Relaxed structures from a DFT study of the 180° domain wall on (21-30) in wurtzite Zn0.917Mg0.083O

They can include metastable forms and reference structures, such as a clean host or a free molecule. Learned potentials proposed many of the starting structures, and made any amorphous part.

The alloy with the wall at one place (Mg9O108Zn99), relaxed in r2SCAN+rVV10:
216
Lattice="10.3752 0 0 0 8.5422 0 0.0009 3.0412 28.6857" pbc="T T T"
O 8.044 0.24 0.391
O 2.856 0.252 0.388
Zn 4.885 0.264 0.402
Zn 10.078 0.263 0.407
O 0.247 2.082 0.75
Zn 2.28 2.059 0.754
O 5.46 2.075 0.752
Zn 7.487 2.051 0.763
O 2.83 5.741 1.455
Zn 4.861 5.749 1.482
O 8.069 5.748 1.478
Mg 10.065 5.754 1.466
O 0.281 7.574 1.799
Zn 2.253 7.577 1.786
O 5.463 7.572 1.799
Zn 7.438 7.566 1.789
O 2.874 2.689 2.5
Zn 4.847 2.693 2.496
O 8.063 2.692 2.509
Zn 10.04 2.69 2.507
O 0.276 4.521 2.857
Zn 2.246 4.514 2.861
O 5.464 4.521 2.863
Zn 7.439 4.519 2.855
O 2.868 8.179 3.56
Zn 4.837 8.181 3.569
O 8.052 8.178 3.562
Zn 10.025 8.196 3.553
O 0.28 1.473 3.922
Zn 2.251 1.467 3.911
O 5.463 1.47 3.909
Zn 7.438 1.465 3.909
O 2.867 5.132 4.621
Zn 4.837 5.138 4.627
O 8.053 5.131 4.622
Zn 10.026 5.112 4.621
O 0.257 6.959 4.966
Zn 2.231 6.96 4.965
O 5.484 6.961 4.966
Mg 7.449 6.959 4.966
O 2.873 2.081 5.669
Zn 4.847 2.08 5.67
O 8.056 2.072 5.676
Zn 10.029 2.076 5.682
O 0.277 3.906 6.036
Zn 2.249 3.909 6.028
O 5.465 3.91 6.027
Zn 7.441 3.903 6.022
O 2.864 7.569 6.726
Zn 4.836 7.567 6.72
O 8.055 7.566 6.725
Zn 10.028 7.571 6.738
O 0.277 0.858 7.09
Zn 2.252 0.864 7.077
O 5.464 0.855 7.077
Zn 7.439 0.851 7.09
O 2.873 4.518 7.788
Zn 4.847 4.518 7.788
O 8.056 4.519 7.789
Zn 10.029 4.518 7.796
O 0.276 6.349 8.143
Zn 2.251 6.346 8.142
O 5.463 6.351 8.135
Zn 7.439 6.354 8.139
O 2.868 1.466 8.841
Zn 4.84 1.472 8.832
O 8.054 1.466 8.851
Zn 10.026 1.464 8.855
O 0.276 3.296 9.203
Zn 2.251 3.296 9.191
O 5.465 3.298 9.198
Zn 7.438 3.299 9.197
Zn 4.835 6.946 9.898
O 2.863 6.964 9.902
O 8.055 6.96 9.902
Zn 10.028 6.965 9.904
Mg 2.26 8.794 10.246
O 0.294 8.789 10.255
O 5.446 8.787 10.25
Zn 7.42 8.786 10.253
O 2.869 3.897 10.961
Zn 4.845 3.899 10.962
O 8.058 3.906 10.961
Zn 10.034 3.909 10.967
O 0.277 5.74 11.309
Zn 2.254 5.728 11.305
O 5.46 5.735 11.311
Zn 7.432 5.736 11.304
O 2.858 9.385 12.01
Zn 4.831 9.41 12.011
O 8.049 9.39 12.014
Zn 10.02 9.392 12.011
O 0.271 2.681 12.374
Zn 2.246 2.673 12.371
O 5.457 2.689 12.382
Zn 7.428 2.678 12.356
Zn 4.843 6.339 13.083
O 2.867 6.352 13.07
O 8.059 6.355 13.063
Zn 10.032 6.358 13.074
O 0.3 8.179 13.418
Mg 2.265 8.181 13.433
O 5.446 8.18 13.429
Zn 7.42 8.175 13.43
O 2.894 3.287 14.13
Mg 4.856 3.3 14.147
O 8.047 3.289 14.128
Zn 10.024 3.3 14.14
Zn 2.277 5.103 14.447
O 0.248 5.123 14.461
O 5.452 5.118 14.47
Zn 7.478 5.126 14.452
O 2.841 8.788 15.181
Zn 4.875 8.815 15.188
O 8.046 8.789 15.172
Zn 10.072 8.815 15.156
O 0.256 2.085 15.539
Zn 2.287 2.062 15.525
O 5.449 2.08 15.538
Zn 7.478 2.057 15.533
Zn 0.302 5.734 16.328
O 2.329 5.732 16.309
O 7.529 5.734 16.32
Zn 5.5 5.751 16.327
Mg 2.9 7.543 16.684
O 4.894 7.548 16.692
Zn 8.104 7.543 16.688
O 10.141 7.564 16.677
Zn 0.306 2.688 17.41
O 2.333 2.679 17.392
Zn 5.492 2.684 17.406
O 7.521 2.682 17.391
Zn 2.926 4.506 17.701
O 4.905 4.514 17.719
Zn 8.116 4.503 17.719
O 10.092 4.516 17.73
Zn 0.353 8.173 18.445
O 2.321 8.169 18.436
Zn 5.538 8.177 18.42
O 7.509 8.166 18.433
Zn 2.928 9.999 18.791
O 4.905 9.998 18.793
Zn 8.12 9.999 18.777
O 10.094 9.999 18.796
Zn 0.355 5.135 19.492
O 2.325 5.128 19.479
Zn 5.534 5.116 19.485
O 7.505 5.129 19.484
Zn 2.952 6.956 19.847
O 4.928 6.954 19.845
Mg 8.115 6.95 19.844
O 10.078 6.954 19.842
O 7.504 10.604 20.547
Zn 0.342 10.614 20.559
O 2.314 10.613 20.553
Zn 5.532 10.61 20.555
Zn 2.936 3.904 20.887
O 4.909 3.899 20.892
Zn 8.122 3.896 20.881
O 10.097 3.905 20.89
Zn 0.346 7.561 21.597
O 2.319 7.561 21.603
Zn 5.537 7.566 21.615
O 7.509 7.561 21.599
Zn 2.936 9.392 21.959
O 4.909 9.393 21.963
Zn 8.121 9.393 21.966
O 10.099 9.39 21.962
O 7.504 4.51 22.648
Zn 0.341 4.51 22.655
O 2.315 4.511 22.652
Zn 5.531 4.511 22.653
Zn 2.936 6.339 23.012
O 4.909 6.339 23.014
Zn 8.121 6.34 23.015
O 10.098 6.341 23.008
Zn 0.348 9.992 23.731
O 2.32 9.999 23.724
Zn 5.533 10.009 23.721
O 7.506 9.995 23.729
Zn 8.125 3.288 24.05
Zn 2.937 3.292 24.059
O 4.909 3.296 24.066
O 10.098 3.286 24.059
Zn 5.535 6.944 24.772
Zn 0.347 6.955 24.768
O 2.322 6.951 24.773
O 7.506 6.954 24.774
Zn 2.954 8.776 25.125
O 4.927 8.78 25.136
Mg 8.117 8.776 25.13
O 10.08 8.777 25.131
Zn 0.336 3.903 25.823
O 2.313 3.905 25.82
Zn 5.527 3.899 25.834
O 7.5 3.896 25.819
Zn 2.941 5.729 26.19
O 4.912 5.731 26.19
Zn 8.128 5.719 26.17
O 10.099 5.73 26.177
Zn 0.335 9.392 26.9
O 2.315 9.389 26.884
Zn 5.529 9.401 26.914
O 7.503 9.386 26.888
Zn 2.897 11.216 27.207
O 4.925 11.223 27.227
Zn 8.09 11.214 27.213
O 10.119 11.224 27.224
Mg 0.304 6.365 27.924
O 2.299 6.353 27.922
Zn 5.516 6.371 27.927
O 7.551 6.35 27.935
Zn 2.899 8.154 28.276
O 4.924 8.172 28.302
Zn 8.095 8.178 28.295
O 10.127 8.175 28.304
